Relaxed structures from a DFT study of these cases:
- tricarbonyl(trimethylenemethane)ruthenium adsorbed on a full inhibitor layer of acetylacetone (enol) (bound by Hacac → C5H7O2* + ½ H2; 2.7 per nm²) on bare Cu(111)
- the reaction Ru(tmm)(CO)3 → Ru(tmm)(CO)2* + CO* (Ru(tmm)(CO)3 = tricarbonyl(trimethylenemethane)ruthenium) at a full inhibitor layer of acetylacetone (enol) (bound by Hacac → C5H7O2* + ½ H2; 2.7 per nm²) on bare Cu(111)
- the reaction [C5H7O2]* + Ru(tmm)(CO)3 → [C5H7O2]Ru(tmm)(CO)2* + CO (Ru(tmm)(CO)3 = tricarbonyl(trimethylenemethane)ruthenium) at a full inhibitor layer of acetylacetone (enol) (bound by Hacac → C5H7O2* + ½ H2; 2.7 per nm²) on bare Cu(111)
- tricarbonyl(trimethylenemethane)ruthenium adsorbed on a full inhibitor layer of acetylacetone (enol) (bound by Hacac → C5H7O2* + ½ H2; 2.7 per nm²), less one molecule per cell, on bare Cu(111)
- the reaction Ru(tmm)(CO)3 → Ru(tmm)(CO)2* + CO* (Ru(tmm)(CO)3 = tricarbonyl(trimethylenemethane)ruthenium) at a full inhibitor layer of acetylacetone (enol) (bound by Hacac → C5H7O2* + ½ H2; 2.7 per nm²), less one molecule per cell, on bare Cu(111)

They can include metastable forms and reference structures, such as a clean host or a free molecule. Learned potentials proposed many of the starting structures, and made any amorphous part.

A slab (C27Cu108H34O11Ru), relaxed in r2SCAN+rVV10 with the first 54 atoms held:
181
Lattice="13.0813 0 0 -6.5407 11.3288 0 0 0 27.5" pbc="T T F"
Cu 2.907 0 6
Cu 7.267 0 6
Cu 11.628 0 6
Cu 0.727 1.259 6
Cu 5.087 1.259 6
Cu 9.448 1.259 6
Cu -1.454 2.518 6
Cu 2.907 2.518 6
Cu 7.267 2.518 6
Cu 0.727 3.776 6
Cu 5.087 3.776 6
Cu 9.448 3.776 6
Cu -1.454 5.035 6
Cu 2.907 5.035 6
Cu 7.267 5.035 6
Cu -3.634 6.294 6
Cu 0.727 6.294 6
Cu 5.087 6.294 6
Cu -1.454 7.553 6
Cu 2.907 7.553 6
Cu 7.267 7.553 6
Cu -3.634 8.811 6
Cu 0.727 8.811 6
Cu 5.087 8.811 6
Cu -5.814 10.07 6
Cu -1.453 10.07 6
Cu 2.907 10.07 6
Cu 1.454 0 8.055
Cu 5.814 0 8.055
Cu 10.174 0 8.055
Cu -0.727 1.259 8.055
Cu 3.634 1.259 8.055
Cu 7.994 1.259 8.055
Cu 1.454 2.518 8.055
Cu 5.814 2.518 8.055
Cu 10.174 2.518 8.055
Cu -0.727 3.776 8.055
Cu 3.634 3.776 8.055
Cu 7.994 3.776 8.055
Cu -2.907 5.035 8.055
Cu 1.454 5.035 8.055
Cu 5.814 5.035 8.055
Cu -0.727 6.294 8.055
Cu 3.634 6.294 8.055
Cu 7.994 6.294 8.055
Cu -2.907 7.553 8.055
Cu 1.454 7.553 8.055
Cu 5.814 7.553 8.055
Cu -5.087 8.811 8.055
Cu -0.727 8.811 8.055
Cu 3.634 8.811 8.055
Cu -2.907 10.07 8.055
Cu 1.454 10.07 8.055
Cu 5.814 10.07 8.055
Cu 2.174 1.252 10.06
Cu 6.541 1.253 10.105
Cu 10.887 1.256 10.121
Cu -0.022 2.511 10.112
Cu 4.356 2.5 10.072
Cu 8.713 2.499 10.138
Cu 2.163 3.768 10.132
Cu 6.539 3.757 10.094
Cu 10.896 3.754 10.127
Cu 4.337 5.018 10.1
Cu 8.711 5.013 10.092
Cu -2.189 6.274 10.071
Cu 2.174 6.268 10.122
Cu 6.552 6.287 10.118
Cu 0.012 7.523 10.106
Cu 4.355 7.534 10.065
Cu 8.713 7.55 10.142
Cu -2.203 8.812 10.125
Cu 2.15 8.795 10.089
Cu 6.535 8.782 10.094
Cu -4.362 10.042 10.096
Cu -0.031 10.036 10.132
Cu 4.343 10.049 10.067
Cu -2.179 11.305 10.097
Cu 2.176 11.327 10.107
Cu 6.526 11.317 10.054
Cu 0.011 5.027 10.156
Cu -1.465 7.548 12.041
Cu 2.877 0.011 12.073
Cu 0.744 1.185 12.069
Cu 5.062 1.245 12.117
Cu 2.916 2.465 12.106
Cu 5.051 3.741 12.095
Cu 9.442 3.736 12.112
Cu 7.204 5.049 12.121
Cu -1.404 5.059 12.113
Cu 5.077 6.282 12.105
Cu 9.424 6.3 12.086
Cu 2.957 7.563 12.068
Cu 5.069 8.787 12.11
Cu 2.906 10.027 12.112
Cu 7.24 10.071 12.064
Cu 5.101 11.242 12.07
Cu 0.705 11.297 12.131
Cu 9.416 1.156 12.2
Cu 7.195 2.435 12.179
Cu 11.634 2.437 12.184
Cu 0.749 3.706 12.188
Cu 2.943 4.991 12.202
Cu 0.764 6.293 12.225
Cu 7.218 7.543 12.229
Cu -3.646 8.811 12.221
Cu 0.73 8.823 12.166
Cu -1.47 10.094 12.236
O -2.81 5.089 13.64
O 7.944 3.691 13.686
O 10.356 1.804 13.917
O -0.305 3.157 13.907
O 0.434 7.645 13.903
O 2.145 5.454 14.005
O 8.202 8.114 13.984
O -2.504 9.584 14.023
H 5.781 9.282 14.587
H 4.281 0.85 14.69
H 4.722 5.663 14.84
H 2.036 2.42 14.874
C -2.883 5.04 14.925
C 7.842 8.944 14.89
H 0.716 10.051 14.898
C -3.111 10.253 14.929
H 3.402 10.645 14.85
C 10.84 1.232 14.954
C -0.077 2.467 14.961
C 8.101 3.719 14.962
C 2.654 6.066 14.999
C 1.051 7.965 14.982
H -0.819 5.343 15.298
H 7.059 1.93 15.395
H -1.805 6.787 15.416
C 6.426 8.851 15.37
C -4.405 9.955 15.386
C 4.147 0.114 15.497
C 12.088 1.554 15.503
H 6.089 3.381 15.535
C 2.1 7.234 15.545
H 6.127 7.806 15.473
C 10.016 0.144 15.57
C 1.257 2.658 15.611
C 9.152 4.396 15.588
C 3.918 5.5 15.572
C 0.598 9.238 15.625
H 8.997 0.504 15.731
H 3.819 4.419 15.688
C -1.78 5.719 15.663
C 7.079 2.966 15.751
H -0.47 9.159 15.833
H -1.393 11.154 15.826
H 1.385 3.712 15.867
H -4.82 10.607 16.144
H 3.604 0.578 16.319
H 6.253 9.401 16.295
H 12.391 1.019 16.393
H 2.568 7.642 16.431
H 1.383 2.038 16.497
H 4.2 5.96 16.518
H 1.143 9.471 16.539
H 3.895 11.102 16.504
H 9.182 4.38 16.669
H -1.853 5.591 16.742
H 7.263 2.996 16.823
O 6.861 6.042 17.37
O -2.157 8.538 17.561
C 7.459 6.781 18.006
C -3.131 8.31 18.116
O 6.917 10.532 18.657
C 7.478 9.548 18.83
Ru 8.42 7.93 19.203
H 8.877 5.331 20.307
H -2.636 6.288 20.373
C 9.363 6.293 20.413
H 6.75 6.404 20.953
C 7.283 7.343 21.045
C -3.738 8.597 21.131
H -2.657 8.641 21.107
C 8.707 7.316 21.167
H 6.736 8.16 21.498
H -4.241 9.441 21.586

A slab (C27Cu108H34O11Ru), relaxed in r2SCAN+rVV10 with the first 54 atoms held:
181
Lattice="13.0813 0 0 -6.5407 11.3288 0 0 0 27.5" pbc="T T F"
Cu 2.907 0 6
Cu 7.267 0 6
Cu 11.628 0 6
Cu 0.727 1.259 6
Cu 5.087 1.259 6
Cu 9.448 1.259 6
Cu -1.454 2.518 6
Cu 2.907 2.518 6
Cu 7.267 2.518 6
Cu 0.727 3.776 6
Cu 5.087 3.776 6
Cu 9.448 3.776 6
Cu -1.454 5.035 6
Cu 2.907 5.035 6
Cu 7.267 5.035 6
Cu -3.634 6.294 6
Cu 0.727 6.294 6
Cu 5.087 6.294 6
Cu -1.454 7.553 6
Cu 2.907 7.553 6
Cu 7.267 7.553 6
Cu -3.634 8.811 6
Cu 0.727 8.811 6
Cu 5.087 8.811 6
Cu -5.814 10.07 6
Cu -1.453 10.07 6
Cu 2.907 10.07 6
Cu 1.454 0 8.055
Cu 5.814 0 8.055
Cu 10.174 0 8.055
Cu -0.727 1.259 8.055
Cu 3.634 1.259 8.055
Cu 7.994 1.259 8.055
Cu 1.454 2.518 8.055
Cu 5.814 2.518 8.055
Cu 10.174 2.518 8.055
Cu -0.727 3.776 8.055
Cu 3.634 3.776 8.055
Cu 7.994 3.776 8.055
Cu -2.907 5.035 8.055
Cu 1.454 5.035 8.055
Cu 5.814 5.035 8.055
Cu -0.727 6.294 8.055
Cu 3.634 6.294 8.055
Cu 7.994 6.294 8.055
Cu -2.907 7.553 8.055
Cu 1.454 7.553 8.055
Cu 5.814 7.553 8.055
Cu -5.087 8.811 8.055
Cu -0.727 8.811 8.055
Cu 3.634 8.811 8.055
Cu -2.907 10.07 8.055
Cu 1.454 10.07 8.055
Cu 5.814 10.07 8.055
Cu 8.72 -0.001 10.107
Cu 2.175 1.255 10.059
Cu 6.542 1.254 10.105
Cu 10.889 1.258 10.122
Cu -0.021 2.512 10.112
Cu 4.357 2.503 10.071
Cu 8.714 2.5 10.135
Cu 2.163 3.77 10.13
Cu 6.54 3.759 10.095
Cu 10.898 3.755 10.127
Cu 4.337 5.021 10.102
Cu 8.712 5.014 10.091
Cu -2.188 6.277 10.071
Cu 2.175 6.271 10.124
Cu 6.554 6.288 10.12
Cu 0.014 7.527 10.106
Cu 4.356 7.535 10.066
Cu 8.714 7.551 10.142
Cu -2.202 8.814 10.125
Cu 2.152 8.796 10.09
Cu 6.536 8.783 10.094
Cu -4.361 10.044 10.096
Cu -0.029 10.037 10.132
Cu 4.343 10.05 10.067
Cu -2.177 11.307 10.096
Cu 6.527 11.319 10.055
Cu 0.012 5.03 10.158
Cu -1.463 7.55 12.041
Cu 2.88 0.016 12.07
Cu 0.747 1.189 12.068
Cu 5.065 1.251 12.114
Cu 2.918 2.47 12.105
Cu 5.053 3.746 12.097
Cu 9.445 3.74 12.109
Cu -1.406 5.061 12.114
Cu 7.205 5.052 12.125
Cu 5.08 6.285 12.109
Cu 9.427 6.298 12.086
Cu 2.959 7.565 12.073
Cu 5.071 8.79 12.115
Cu 2.907 10.028 12.114
Cu 7.239 10.076 12.065
Cu 5.102 11.244 12.069
Cu 0.709 11.299 12.132
Cu 9.418 1.158 12.198
Cu 7.198 2.439 12.178
Cu 11.634 2.44 12.187
Cu 0.749 3.71 12.186
Cu 2.943 4.995 12.204
Cu 0.765 6.294 12.228
Cu 7.218 7.545 12.228
Cu -3.641 8.813 12.218
Cu 0.734 8.823 12.17
Cu -1.462 10.098 12.23
O 7.959 3.69 13.684
O -2.797 5.095 13.655
O 10.355 1.773 13.92
O -0.303 3.123 13.903
O 0.425 7.611 13.909
O 2.166 5.431 14.022
O 8.241 8.171 13.969
O -2.445 9.616 14.024
H 4.274 0.933 14.666
H 5.802 9.227 14.667
H 4.739 5.669 14.828
H 3.412 10.602 14.831
C 10.845 1.191 14.949
H 2.037 2.408 14.88
C -2.848 4.993 14.938
C -5.187 8.999 14.884
C -3.057 10.31 14.906
C -0.076 2.434 14.959
C 8.132 3.678 14.959
C 2.67 6.058 15.008
C 1.027 7.925 14.998
H 0.642 10.005 14.958
H -0.773 5.309 15.234
H 7.098 1.871 15.331
C 6.506 8.862 15.431
C -4.357 10.025 15.357
C 4.199 0.177 15.463
C 12.094 1.514 15.496
C 10.026 0.094 15.558
C 1.253 2.633 15.615
H 6.13 3.309 15.553
C 9.188 4.335 15.594
C 3.948 5.515 15.576
H -1.783 6.706 15.56
C 2.097 7.217 15.553
H 6.272 7.807 15.59
H 9.007 0.449 15.729
C 7.124 2.89 15.733
H 3.856 4.435 15.714
C -1.72 5.618 15.687
C 0.537 9.172 15.665
H -1.318 11.24 15.733
H 1.369 3.688 15.876
H -0.532 9.067 15.86
H -4.771 10.681 16.111
H 3.685 0.613 16.32
H 6.356 9.432 16.348
H 12.4 0.979 16.385
H 2.553 7.629 16.444
H 1.381 2.012 16.5
H 4.238 5.994 16.51
H 3.91 11.045 16.487
H 1.068 9.398 16.589
H 9.242 4.271 16.673
H -1.733 5.377 16.748
H 7.329 2.867 16.802
H 8.473 7.592 16.992
H -2.645 9.011 17.276
C 8.708 7.111 17.933
H 8.133 6.227 18.179
C -2.42 8.496 18.203
C -3.045 7.234 18.447
O -5.648 10.926 18.507
H -1.455 8.697 18.653
C -5.08 10.026 18.934
Ru -4.132 8.534 19.655
C -2.845 6.697 19.756
H 9.697 5.803 20.043
H -1.893 6.858 20.247
C 7.504 7.86 20.71
C -3.242 9.504 21.044
O 6.64 7.422 21.32
O -2.675 10.074 21.858

A slab (C27Cu108H34O11Ru), relaxed in r2SCAN+rVV10 with the first 54 atoms held:
181
Lattice="13.0813 0 0 -6.5407 11.3288 0 0 0 27.5" pbc="T T F"
Cu 2.907 0 6
Cu 7.267 0 6
Cu 11.628 0 6
Cu 0.727 1.259 6
Cu 5.087 1.259 6
Cu 9.448 1.259 6
Cu -1.454 2.518 6
Cu 2.907 2.518 6
Cu 7.267 2.518 6
Cu 0.727 3.776 6
Cu 5.087 3.776 6
Cu 9.448 3.776 6
Cu -1.454 5.035 6
Cu 2.907 5.035 6
Cu 7.267 5.035 6
Cu -3.634 6.294 6
Cu 0.727 6.294 6
Cu 5.087 6.294 6
Cu -1.454 7.553 6
Cu 2.907 7.553 6
Cu 7.267 7.553 6
Cu -3.634 8.811 6
Cu 0.727 8.811 6
Cu 5.087 8.811 6
Cu -5.814 10.07 6
Cu -1.453 10.07 6
Cu 2.907 10.07 6
Cu 1.454 0 8.055
Cu 5.814 0 8.055
Cu 10.174 0 8.055
Cu -0.727 1.259 8.055
Cu 3.634 1.259 8.055
Cu 7.994 1.259 8.055
Cu 1.454 2.518 8.055
Cu 5.814 2.518 8.055
Cu 10.174 2.518 8.055
Cu -0.727 3.776 8.055
Cu 3.634 3.776 8.055
Cu 7.994 3.776 8.055
Cu -2.907 5.035 8.055
Cu 1.454 5.035 8.055
Cu 5.814 5.035 8.055
Cu -0.727 6.294 8.055
Cu 3.634 6.294 8.055
Cu 7.994 6.294 8.055
Cu -2.907 7.553 8.055
Cu 1.454 7.553 8.055
Cu 5.814 7.553 8.055
Cu -5.087 8.811 8.055
Cu -0.727 8.811 8.055
Cu 3.634 8.811 8.055
Cu -2.907 10.07 8.055
Cu 1.454 10.07 8.055
Cu 5.814 10.07 8.055
Cu 8.73 -0.001 10.078
Cu 10.901 1.249 10.122
Cu 2.188 1.269 10.077
Cu 6.539 1.261 10.076
Cu -0.026 2.499 10.111
Cu 4.333 2.515 10.126
Cu 8.719 2.516 10.132
Cu 2.188 3.746 10.115
Cu 10.876 3.732 10.135
Cu 6.516 3.757 10.112
Cu -0.006 5.026 10.066
Cu 4.342 5.009 10.086
Cu 8.729 5.015 10.112
Cu -2.196 6.289 10.096
Cu 2.17 6.258 10.101
Cu 6.542 6.289 10.078
Cu -0.009 7.541 10.081
Cu 8.722 7.545 10.126
Cu 4.355 7.555 10.091
Cu 2.159 8.813 10.097
Cu 6.525 8.798 10.1
Cu -0.024 10.041 10.103
Cu 4.366 10.044 10.12
Cu -4.362 10.063 10.09
Cu -2.175 11.305 10.112
Cu 6.543 11.319 10.111
Cu -2.189 8.821 10.158
Cu 5.052 6.263 12.037
Cu 0.701 11.309 12.05
Cu 2.943 0.032 12.084
Cu 5.107 1.248 12.087
Cu 9.425 1.239 12.107
Cu 0.762 1.271 12.104
Cu 7.224 2.468 12.142
Cu 0.707 3.78 12.077
Cu -1.439 4.989 12.05
Cu 7.229 5.036 12.063
Cu 0.681 6.241 12.103
Cu -1.506 7.542 12.112
Cu 2.882 7.528 12.054
Cu 7.246 7.506 12.114
Cu 0.72 8.815 12.13
Cu 2.863 9.999 12.105
Cu 7.249 10.057 12.084
Cu 5.16 11.307 12.12
Cu 5.075 3.738 12.234
Cu 9.444 3.766 12.215
Cu 2.857 5.019 12.214
Cu 9.431 6.313 12.165
Cu -3.61 8.837 12.178
Cu 5.087 8.753 12.221
Cu -1.432 2.487 12.261
Cu 2.889 2.506 12.298
Cu -1.44 10.079 12.296
O 3.651 11.212 13.569
O -0.073 7.456 13.666
O -5.083 8.962 13.74
C 2.058 1.124 13.834
O 8.508 2.648 13.806
O 9.698 5.151 13.87
H 2.52 0.136 13.985
H 0.979 0.99 14.052
C 5.566 4.56 14.055
C 2.95 5.741 14.206
O 5.114 8.332 14.227
O 11.697 2.256 14.339
O 6.575 5.074 14.406
O -0.852 10.195 14.429
Ru 3.75 4.011 14.573
H -0.762 5.177 14.61
O 2.525 6.772 14.57
H 4.61 1.195 14.814
H 1.522 10.31 14.776
C 2.617 2.024 14.853
H 0.904 3.309 14.929
C -0.354 7.25 14.912
H 2.799 9.129 14.894
C 3.447 11.147 14.852
C -5.177 9.276 14.995
H -3.13 9.885 14.96
C 8.381 2.844 15.065
C 9.385 5.091 15.105
H 7.302 1.008 15.243
C 3.957 1.898 15.329
C 2.476 10.101 15.271
C 1.861 3.099 15.399
C -0.351 5.833 15.386
H -2.981 7.075 15.437
C 5.533 8.533 15.394
C 11.4 1.801 15.471
H 0.674 5.508 15.572
C -0.786 9.64 15.558
C 8.934 3.931 15.743
C -3.935 9.768 15.681
C 10.587 0.67 15.753
C 7.452 1.931 15.8
H 8.379 6.815 15.752
C -0.634 8.259 15.813
C 6.769 9.117 15.761
H 6.48 2.428 15.881
C 9.378 6.378 15.862
H 3.746 7.655 16.238
H -4.117 10.72 16.185
C 4.181 4.497 16.327
H -0.924 5.724 16.305
H 2.331 10.056 16.349
H 4.129 1.988 16.396
H -3.617 9.052 16.442
H 1.901 3.283 16.467
H -0.878 3.53 16.455
H 5.045 0.055 16.603
C 4.687 8.082 16.564
C -1.121 2.499 16.687
H 10.378 0.483 16.799
H 7.808 1.722 16.809
H 8.719 4.004 16.802
H -0.751 7.948 16.844
H 6.886 9.335 16.817
C -0.877 10.511 16.791
H -3.516 6.235 16.928
H -0.202 1.989 16.993
H 0.126 10.862 17.048
H 5.24 7.338 17.141
H 4.499 8.926 17.232
O 4.481 4.791 17.399
H 11.263 2.46 17.524
H -1.262 9.959 17.647

A slab (C20Cu108H28O8), relaxed in r2SCAN+rVV10 with the first 54 atoms held:
164
Lattice="13.0813 0 0 -6.5407 11.3288 0 0 0 25" pbc="T T F"
Cu 2.907 0 6
Cu 7.267 0 6
Cu 11.628 0 6
Cu 0.727 1.259 6
Cu 5.087 1.259 6
Cu 9.448 1.259 6
Cu -1.454 2.518 6
Cu 2.907 2.518 6
Cu 7.267 2.518 6
Cu 0.727 3.776 6
Cu 5.087 3.776 6
Cu 9.448 3.776 6
Cu -1.454 5.035 6
Cu 2.907 5.035 6
Cu 7.267 5.035 6
Cu -3.634 6.294 6
Cu 0.727 6.294 6
Cu 5.087 6.294 6
Cu -1.454 7.553 6
Cu 2.907 7.553 6
Cu 7.267 7.553 6
Cu -3.634 8.811 6
Cu 0.727 8.811 6
Cu 5.087 8.811 6
Cu -5.814 10.07 6
Cu -1.453 10.07 6
Cu 2.907 10.07 6
Cu 1.454 0 8.056
Cu 5.814 0 8.056
Cu 10.174 0 8.056
Cu -0.727 1.259 8.056
Cu 3.634 1.259 8.056
Cu 7.994 1.259 8.056
Cu 1.454 2.518 8.056
Cu 5.814 2.518 8.056
Cu 10.174 2.518 8.056
Cu -0.727 3.776 8.056
Cu 3.634 3.776 8.056
Cu 7.994 3.776 8.056
Cu -2.907 5.035 8.056
Cu 1.454 5.035 8.056
Cu 5.814 5.035 8.056
Cu -0.727 6.294 8.056
Cu 3.634 6.294 8.056
Cu 7.994 6.294 8.056
Cu -2.907 7.553 8.056
Cu 1.454 7.553 8.056
Cu 5.814 7.553 8.056
Cu -5.087 8.811 8.056
Cu -0.727 8.811 8.056
Cu 3.634 8.811 8.056
Cu -2.907 10.07 8.056
Cu 1.454 10.07 8.056
Cu 5.814 10.07 8.056
Cu 6.531 1.239 10.067
Cu 10.892 1.232 10.092
Cu -0.004 2.495 10.091
Cu 4.341 2.501 10.101
Cu 8.716 2.507 10.088
Cu 2.17 3.755 10.084
Cu 6.547 3.769 10.091
Cu 10.891 3.789 10.11
Cu -0.022 5.027 10.143
Cu 4.358 5.016 10.071
Cu 8.711 5.025 10.098
Cu -2.176 6.278 10.134
Cu 2.17 6.293 10.119
Cu 6.548 6.281 10.121
Cu 0.001 7.542 10.091
Cu 4.329 7.529 10.106
Cu 8.71 7.543 10.111
Cu -2.188 8.793 10.106
Cu 2.183 8.782 10.123
Cu 6.533 8.797 10.079
Cu -4.365 10.067 10.108
Cu 0.006 10.051 10.081
Cu 4.358 10.074 10.103
Cu -2.209 11.324 10.098
Cu 2.17 11.314 10.079
Cu 6.53 11.322 10.137
Cu 2.161 1.242 10.16
Cu 9.412 1.229 12.127
Cu 5.119 1.252 12.118
Cu 7.244 2.463 12.096
Cu 11.569 2.497 12.061
Cu 9.422 3.701 12.12
Cu 0.704 3.778 12.103
Cu 5.099 3.759 12.118
Cu 2.937 5.016 12.074
Cu 0.756 6.242 12.138
Cu -3.625 6.288 12.107
Cu 5.078 6.254 12.111
Cu 7.204 7.503 12.141
Cu -1.464 7.558 12.132
Cu -3.573 8.789 12.132
Cu 5.041 8.789 12.079
Cu 0.751 8.863 12.124
Cu 7.231 10.044 12.086
Cu -1.428 10.091 12.075
Cu 2.89 10.075 12.129
Cu 0.724 11.327 12.129
Cu 0.688 1.228 12.174
Cu 2.994 2.529 12.16
Cu 7.221 4.994 12.172
Cu -3.605 11.296 12.198
Cu 5.011 11.288 12.21
Cu -1.482 4.98 12.261
Cu 2.915 7.546 12.258
O -0.01 7.578 13.638
O 7.975 8.793 13.639
O 1.56 2.528 13.668
O 8.634 4.93 13.722
O 12.719 0.545 13.897
O -3.601 11.214 14.202
O -1.582 5.148 14.288
O 2.79 7.203 14.252
H 7.106 2.96 14.765
H -1.641 9.307 14.809
C 1.371 2.672 14.933
C 8.634 4.415 14.913
H 5.997 7.724 14.93
C -0.056 7.915 14.887
C 7.803 8.835 14.927
C -0.448 0.976 15.09
H -2.157 7.66 15.112
H 6.52 4.554 15.184
H 2.003 4.681 15.155
H 3.28 3.501 15.342
H 7.437 6.783 15.275
C 7.331 3.846 15.376
C -2.019 4.827 15.419
C 2.364 7.498 15.397
C -1.387 8.395 15.366
C -3.861 10.859 15.373
H 10.578 0.757 15.509
C 6.948 7.741 15.477
C 0.406 1.955 15.636
C 2.233 3.701 15.592
C 9.75 4.381 15.729
C 1.039 7.867 15.734
C -4.707 9.783 15.754
H 4.988 10.638 15.801
C 11.529 0.395 15.917
H 3.711 1.252 16.114
H -0.047 5.013 16.242
H 7.349 3.56 16.427
H 4.014 6.58 16.391
H 4.031 8.337 16.421
H -1.404 8.606 16.434
C 3.371 0.286 16.483
C 3.382 7.461 16.512
H 6.765 7.841 16.546
C -1.075 4.977 16.59
H 0.285 2.186 16.687
H 2.102 3.74 16.673
H 9.595 4.019 16.738
H 0.859 8.132 16.768
H -4.889 9.668 16.816
H -2.292 11.046 16.803
H 11.596 0.665 16.969
H -1.294 5.922 17.098
H -1.207 4.177 17.319
H 2.724 0.417 17.352
H 2.929 7.465 17.503

A slab (C27Cu108H34O11Ru), relaxed in r2SCAN+rVV10 with the first 54 atoms held:
181
Lattice="13.0813 0 0 -6.5407 11.3288 0 0 0 27.5" pbc="T T F"
Cu 2.907 0 6
Cu 7.267 0 6
Cu 11.628 0 6
Cu 0.727 1.259 6
Cu 5.087 1.259 6
Cu 9.448 1.259 6
Cu -1.454 2.518 6
Cu 2.907 2.518 6
Cu 7.267 2.518 6
Cu 0.727 3.776 6
Cu 5.087 3.776 6
Cu 9.448 3.776 6
Cu -1.454 5.035 6
Cu 2.907 5.035 6
Cu 7.267 5.035 6
Cu -3.634 6.294 6
Cu 0.727 6.294 6
Cu 5.087 6.294 6
Cu -1.454 7.553 6
Cu 2.907 7.553 6
Cu 7.267 7.553 6
Cu -3.634 8.811 6
Cu 0.727 8.811 6
Cu 5.087 8.811 6
Cu -5.814 10.07 6
Cu -1.453 10.07 6
Cu 2.907 10.07 6
Cu 1.454 0 8.055
Cu 5.814 0 8.055
Cu 10.174 0 8.055
Cu -0.727 1.259 8.055
Cu 3.634 1.259 8.055
Cu 7.994 1.259 8.055
Cu 1.454 2.518 8.055
Cu 5.814 2.518 8.055
Cu 10.174 2.518 8.055
Cu -0.727 3.776 8.055
Cu 3.634 3.776 8.055
Cu 7.994 3.776 8.055
Cu -2.907 5.035 8.055
Cu 1.454 5.035 8.055
Cu 5.814 5.035 8.055
Cu -0.727 6.294 8.055
Cu 3.634 6.294 8.055
Cu 7.994 6.294 8.055
Cu -2.907 7.553 8.055
Cu 1.454 7.553 8.055
Cu 5.814 7.553 8.055
Cu -5.087 8.811 8.055
Cu -0.727 8.811 8.055
Cu 3.634 8.811 8.055
Cu -2.907 10.07 8.055
Cu 1.454 10.07 8.055
Cu 5.814 10.07 8.055
Cu 4.339 2.504 10.039
Cu 4.331 0.008 10.112
Cu 6.523 1.25 10.082
Cu 10.892 1.239 10.083
Cu 0.018 2.491 10.103
Cu 8.724 2.508 10.093
Cu 2.181 3.75 10.097
Cu 6.547 3.753 10.136
Cu 10.891 3.776 10.08
Cu 4.36 5.01 10.075
Cu 8.703 5.025 10.109
Cu -2.188 6.283 10.105
Cu 2.152 6.291 10.109
Cu 6.555 6.274 10.129
Cu -0.001 7.541 10.098
Cu 4.332 7.524 10.084
Cu 8.712 7.542 10.115
Cu -2.195 8.792 10.101
Cu 2.191 8.799 10.127
Cu 6.534 8.8 10.075
Cu -4.366 10.067 10.115
Cu -0.004 10.067 10.066
Cu 4.334 10.067 10.107
Cu 2.173 11.314 10.105
Cu 6.54 11.325 10.137
Cu 2.168 1.238 10.198
Cu -0.007 5.03 10.154
Cu 11.626 2.507 12.034
Cu 5.1 1.268 12.129
Cu 9.47 1.271 12.132
Cu 9.42 3.74 12.103
Cu 0.719 3.801 12.133
Cu 5.088 3.783 12.125
Cu -1.45 4.99 12.145
Cu 2.934 5.027 12.069
Cu 5.075 6.272 12.09
Cu 9.421 6.298 12.114
Cu 7.212 7.506 12.146
Cu -1.482 7.588 12.117
Cu -3.577 8.802 12.136
Cu 5.047 8.768 12.056
Cu 0.725 8.853 12.079
Cu 7.227 10.042 12.1
Cu -1.439 10.082 12.063
Cu 0.686 11.325 12.132
Cu 5.052 11.283 12.131
Cu 2.944 2.52 12.187
Cu 7.295 2.452 12.152
Cu 7.256 5.002 12.236
Cu 0.754 6.285 12.201
Cu 2.911 7.534 12.189
Cu 2.877 10.056 12.239
Cu 0.671 1.189 12.269
Cu -3.619 11.284 12.251
C 4.496 2.543 13.524
O -5.045 8.78 13.622
O 1.32 2.593 13.72
O -2.885 5.01 13.724
O -0.411 7.124 13.753
O 12.894 0.216 14.097
O 2.303 6.665 14.068
O 7.302 4.813 14.235
Ru 8.61 0.214 14.342
C 10.037 1.427 14.299
O -3.397 11.096 14.281
C 3.107 9.953 14.354
O 10.837 2.207 14.642
H -0.839 11.201 14.636
O 4.462 2.561 14.701
H 6.634 2.238 14.887
H -0.747 4.729 14.914
H 6.862 6.943 14.922
C 7.826 8.823 14.907
H -1.913 8.907 14.921
O 3.77 9.136 14.864
C 1.316 2.611 15.012
H 2.654 4.274 14.999
C 10.213 4.894 15.012
C -0.359 7.487 14.983
H 5.793 8.311 15.013
C 0.042 10.864 15.169
C -0.073 0.559 15.312
C 2.053 6.947 15.276
C 7.446 1.787 15.432
C 7.726 4.864 15.418
H -2.446 7.324 15.414
C 6.747 7.921 15.383
C -3.686 10.708 15.44
C -1.633 8.043 15.532
H 0.079 9.827 15.463
C 1.965 3.78 15.68
C -1.531 4.726 15.672
C 0.698 1.644 15.781
C 9.08 4.912 15.816
H 4.103 6.628 15.761
C 0.795 7.379 15.752
C -4.578 9.656 15.771
H 8.128 2.461 15.932
C 7.32 0.465 15.955
H 1.197 4.503 15.97
H 5.732 5.167 16.129
H 5.574 10.094 16.084
H -1.495 3.779 16.209
H 3.816 1.08 16.323
C 3.162 6.785 16.284
C 5.68 11.14 16.348
H 11.213 0.234 16.379
H -1.343 5.524 16.391
C 6.684 4.805 16.512
H 6.703 7.839 16.469
C 3.528 0.07 16.6
H 2.494 3.469 16.582
H -1.557 8.344 16.577
C 1.977 11.303 16.552
H 6.537 3.765 16.814
H 0.723 7.643 16.801
H -4.795 9.526 16.824
H -2.097 10.851 16.849
H 0.745 1.78 16.854
H 9.262 4.871 16.884
H 2.958 5.926 16.928
H 3.244 7.666 16.921
H 2.032 10.265 16.86
H 9.147 0.672 17.093
H 6.125 11.239 17.338
H 6.984 5.374 17.392
H 2.892 0.077 17.485
